Relaxed structures: P42/mnm TiO2(100) on Pnma BaSi2O5(100)

5 cells of TiO2(100) on 2 of BaSi2O5(100), with [010] along [001]; the film is strained by +3.6% and −0.1% in the plane and −1.8% along its normal. The learned potential PET-MAD placed the film on the substrate, for up to three pairs of terminations. DFT then relaxed up to 6 Å on each side of the interface, with the rest of the substrate held and the rest of the film rigid, and the same atoms of each slab alone.

The interface (12 Ba, 140 O, 24 Si and 40 Ti atoms), relaxed in r2SCAN+rVV10:
216
Lattice="4.5807 0 0 0 15.316 0 0 0 51.84" pbc="T T F"
Ba 3.262 1.917 6.595
Ba 3.262 9.575 6.595
O 1.184 0.407 6.941
O 1.185 3.424 6.944
O 1.184 8.065 6.941
O 1.185 11.082 6.944
O 0.204 5.745 7.916
O 0.204 13.403 7.916
Si 0.653 4.213 8.198
Si 0.653 7.277 8.197
Si 0.653 11.871 8.198
Si 0.653 14.935 8.197
O 3.881 0.405 8.726
O 3.877 3.428 8.724
O 3.881 8.063 8.726
O 3.877 11.086 8.724
O 1.588 4.273 9.549
O 1.592 7.214 9.546
O 1.588 11.931 9.549
O 1.592 14.872 9.546
Si 2.921 0.359 10.049
Si 2.919 3.472 10.049
Si 2.921 8.017 10.049
Si 2.919 11.13 10.049
O 2.478 1.915 10.329
O 2.478 9.573 10.329
O 3.498 4.107 11.369
O 3.498 7.38 11.369
O 3.498 11.765 11.369
O 3.498 15.038 11.369
Ba 0.996 5.743 11.94
Ba 0.996 13.402 11.94
Ba 3.584 1.914 13.115
Ba 3.584 9.572 13.115
O 1.083 0.278 13.685
O 1.083 3.551 13.685
O 1.083 7.936 13.685
O 1.083 11.209 13.685
O 2.148 5.743 14.707
O 2.148 13.402 14.707
Si 1.669 4.201 15.001
Si 1.669 7.286 15.001
Si 1.669 11.859 15.001
Si 1.669 14.944 15.001
O 2.99 0.453 15.497
O 2.99 3.376 15.497
O 2.99 8.111 15.497
O 2.99 11.034 15.497
O 0.7 4.282 16.317
O 0.7 7.205 16.317
O 0.7 11.94 16.317
O 0.7 14.863 16.317
Si 3.959 0.372 16.813
Si 3.959 3.457 16.813
Si 3.959 8.03 16.813
Si 3.959 11.115 16.813
O 4.438 1.914 17.107
O 4.438 9.572 17.107
O 3.373 4.107 18.128
O 3.373 7.38 18.128
O 3.373 11.765 18.128
O 3.373 15.038 18.128
Ba 1.294 5.743 18.699
Ba 1.294 13.402 18.699
Ba 3.287 1.914 19.874
Ba 3.287 9.572 19.874
O 1.159 0.289 20.432
O 1.193 3.548 20.432
O 1.192 7.939 20.431
O 1.158 11.197 20.431
O 0.159 5.744 21.482
O 0.149 13.402 21.491
Si 0.629 4.192 21.757
Si 0.629 7.296 21.756
Si 0.597 11.842 21.757
Si 0.599 14.961 21.757
O 3.862 0.448 22.287
O 3.9 3.369 22.279
O 3.898 8.118 22.277
O 3.858 11.039 22.285
O 1.615 4.267 23.06
O 1.614 7.223 23.059
O 1.573 11.892 23.065
O 1.577 14.908 23.065
Si 2.902 0.402 23.62
Si 2.938 3.447 23.607
Si 2.938 8.04 23.606
Si 2.901 11.085 23.619
O 2.431 1.93 23.881
O 2.435 9.557 23.887
O 3.48 4.204 24.882
O 3.48 7.278 24.879
O 3.412 11.852 24.903
O 3.413 14.956 24.906
Ba 0.885 13.402 25.139
Ba 0.979 5.744 25.205
O 1.829 1.188 27.633
O 1.827 4.298 27.644
O 1.825 7.26 27.643
O 1.827 10.372 27.634
O 1.87 13.435 27.654
Ti 2.362 2.73 28.497
Ti 2.36 8.827 28.497
Ti 2.397 11.87 28.54
Ti 2.397 15.003 28.535
Ti 2.399 5.78 28.619
O 3.571 1.194 29.326
O 3.576 4.244 29.338
O 3.574 7.316 29.338
O 3.571 10.364 29.326
O 3.606 13.438 29.326
O 1.186 2.723 29.884
O 1.179 5.779 29.941
O 1.185 8.835 29.884
O 1.196 11.895 29.899
O 1.197 14.979 29.896
Ti 0.164 1.176 30.753
Ti 0.152 4.231 30.778
Ti 0.15 7.316 30.78
Ti 0.164 10.372 30.753
Ti 0.155 13.432 30.759
O 3.94 2.71 31.645
O 3.924 5.778 31.646
O 3.94 8.846 31.646
O 3.939 11.9 31.637
O 3.94 14.972 31.637
O 1.653 1.188 32.129
O 1.648 4.243 32.135
O 1.647 7.315 32.135
O 1.652 10.37 32.129
O 1.66 13.437 32.13
Ti 2.484 2.711 33.025
Ti 2.484 5.774 33.025
Ti 2.484 8.837 33.025
Ti 2.484 11.9 33.025
Ti 2.484 14.963 33.025
O 3.361 1.183 33.92
O 3.361 4.246 33.92
O 3.361 7.309 33.92
O 3.361 10.372 33.92
O 3.361 13.435 33.92
O 1.068 2.718 34.381
O 1.068 5.781 34.381
O 1.068 8.844 34.381
O 1.068 11.908 34.381
O 1.068 14.971 34.381
Ti 0.193 1.18 35.277
Ti 0.193 4.243 35.277
Ti 0.193 7.306 35.277
Ti 0.193 10.37 35.277
Ti 0.193 13.433 35.277
O 3.896 2.708 36.174
O 3.896 5.772 36.174
O 3.896 8.835 36.174
O 3.896 11.898 36.174
O 3.896 14.961 36.174
O 1.608 1.175 36.633
O 1.608 4.238 36.633
O 1.608 7.301 36.633
O 1.608 10.364 36.633
O 1.608 13.427 36.633
Ti 2.484 2.711 37.53
Ti 2.484 5.774 37.53
Ti 2.484 8.837 37.53
Ti 2.484 11.9 37.53
Ti 2.484 14.963 37.53
O 3.361 1.183 38.425
O 3.361 4.246 38.425
O 3.361 7.309 38.425
O 3.361 10.372 38.425
O 3.361 13.435 38.425
O 1.068 2.718 38.887
O 1.068 5.781 38.887
O 1.068 8.844 38.887
O 1.068 11.908 38.887
O 1.068 14.971 38.887
Ti 0.193 1.18 39.782
Ti 0.193 4.243 39.782
Ti 0.193 7.306 39.782
Ti 0.193 10.37 39.782
Ti 0.193 13.433 39.782
O 3.961 2.716 40.684
O 3.961 5.78 40.684
O 3.961 8.843 40.684
O 3.961 11.906 40.684
O 3.961 14.969 40.684
O 1.659 1.185 41.157
O 1.659 4.248 41.157
O 1.659 7.311 41.157
O 1.659 10.374 41.157
O 1.659 13.438 41.157
Ti 2.437 2.716 42.038
Ti 2.437 5.779 42.038
Ti 2.437 8.842 42.038
Ti 2.437 11.906 42.038
Ti 2.437 14.969 42.038
O 3.463 1.183 42.931
O 3.463 4.246 42.931
O 3.463 7.309 42.931
O 3.463 10.372 42.931
O 3.463 13.435 42.931
O 1.288 2.72 43.462
O 1.288 5.783 43.462
O 1.288 8.846 43.462
O 1.288 11.909 43.462
O 1.288 14.973 43.462
Ti 0.088 1.177 44.273
Ti 0.088 4.24 44.273
Ti 0.088 7.303 44.273
Ti 0.088 10.366 44.273
Ti 0.088 13.43 44.273
O 4.19 2.714 45.206
O 4.19 5.777 45.206
O 4.19 8.84 45.206
O 4.19 11.903 45.206
O 4.19 14.967 45.206

The strained slab of P42/mnm TiO2(100) alone (80 O and 40 Ti atoms), relaxed in r2SCAN+rVV10:
120
Lattice="4.5807 0 0 0 15.316 0 0 0 30.72" pbc="T T F"
O 1.875 1.185 6.559
O 1.874 4.248 6.559
O 1.875 7.312 6.559
O 1.875 10.375 6.559
O 1.875 13.438 6.559
Ti 2.356 2.717 7.49
Ti 2.356 5.779 7.491
Ti 2.356 8.841 7.49
Ti 2.356 11.905 7.49
Ti 2.356 14.969 7.49
O 3.542 1.187 8.309
O 3.541 4.25 8.309
O 3.542 7.313 8.309
O 3.542 10.377 8.309
O 3.542 13.44 8.309
O 1.149 2.717 8.84
O 1.149 5.78 8.839
O 1.149 8.844 8.84
O 1.149 11.907 8.84
O 1.149 14.97 8.84
Ti 0.131 1.184 9.723
Ti 0.129 4.247 9.725
Ti 0.129 7.312 9.724
Ti 0.13 10.375 9.723
Ti 0.129 13.437 9.725
O 3.922 2.717 10.61
O 3.921 5.78 10.61
O 3.922 8.844 10.61
O 3.922 11.907 10.61
O 3.922 14.97 10.61
O 1.637 1.187 11.084
O 1.637 4.25 11.084
O 1.637 7.313 11.084
O 1.637 10.376 11.084
O 1.637 13.439 11.084
Ti 2.462 2.713 11.982
Ti 2.462 5.776 11.982
Ti 2.462 8.84 11.982
Ti 2.462 11.903 11.982
Ti 2.462 14.966 11.982
O 3.339 1.185 12.878
O 3.339 4.249 12.878
O 3.339 7.312 12.878
O 3.339 10.375 12.878
O 3.339 13.438 12.878
O 1.047 2.721 13.339
O 1.047 5.784 13.339
O 1.047 8.847 13.339
O 1.047 11.91 13.339
O 1.047 14.973 13.339
Ti 0.172 1.183 14.234
Ti 0.172 4.246 14.234
Ti 0.172 7.309 14.234
Ti 0.172 10.372 14.234
Ti 0.172 13.436 14.234
O 3.874 2.711 15.132
O 3.874 5.774 15.132
O 3.874 8.837 15.132
O 3.874 11.901 15.132
O 3.874 14.964 15.132
O 1.586 1.177 15.59
O 1.586 4.24 15.59
O 1.586 7.304 15.59
O 1.586 10.367 15.59
O 1.586 13.43 15.59
Ti 2.462 2.713 16.488
Ti 2.462 5.776 16.488
Ti 2.462 8.84 16.488
Ti 2.462 11.903 16.488
Ti 2.462 14.966 16.488
O 3.339 1.185 17.383
O 3.339 4.249 17.383
O 3.339 7.312 17.383
O 3.339 10.375 17.383
O 3.339 13.438 17.383
O 1.047 2.721 17.844
O 1.047 5.784 17.844
O 1.047 8.847 17.844
O 1.047 11.91 17.844
O 1.047 14.973 17.844
Ti 0.172 1.183 18.74
Ti 0.172 4.246 18.74
Ti 0.172 7.309 18.74
Ti 0.172 10.372 18.74
Ti 0.172 13.436 18.74
O 3.939 2.719 19.642
O 3.939 5.782 19.642
O 3.939 8.845 19.642
O 3.939 11.909 19.642
O 3.939 14.972 19.642
O 1.637 1.188 20.114
O 1.637 4.251 20.114
O 1.637 7.314 20.114
O 1.637 10.377 20.114
O 1.637 13.44 20.114
Ti 2.416 2.719 20.996
Ti 2.416 5.782 20.996
Ti 2.416 8.845 20.996
Ti 2.416 11.908 20.996
Ti 2.416 14.971 20.996
O 3.441 1.185 21.888
O 3.441 4.249 21.888
O 3.441 7.312 21.888
O 3.441 10.375 21.888
O 3.441 13.438 21.888
O 1.266 2.723 22.42
O 1.266 5.786 22.42
O 1.266 8.849 22.42
O 1.266 11.912 22.42
O 1.266 14.975 22.42
Ti 0.066 1.179 23.23
Ti 0.066 4.243 23.23
Ti 0.066 7.306 23.23
Ti 0.066 10.369 23.23
Ti 0.066 13.432 23.23
O 4.168 2.717 24.164
O 4.168 5.78 24.164
O 4.168 8.843 24.164
O 4.168 11.906 24.164
O 4.168 14.969 24.164
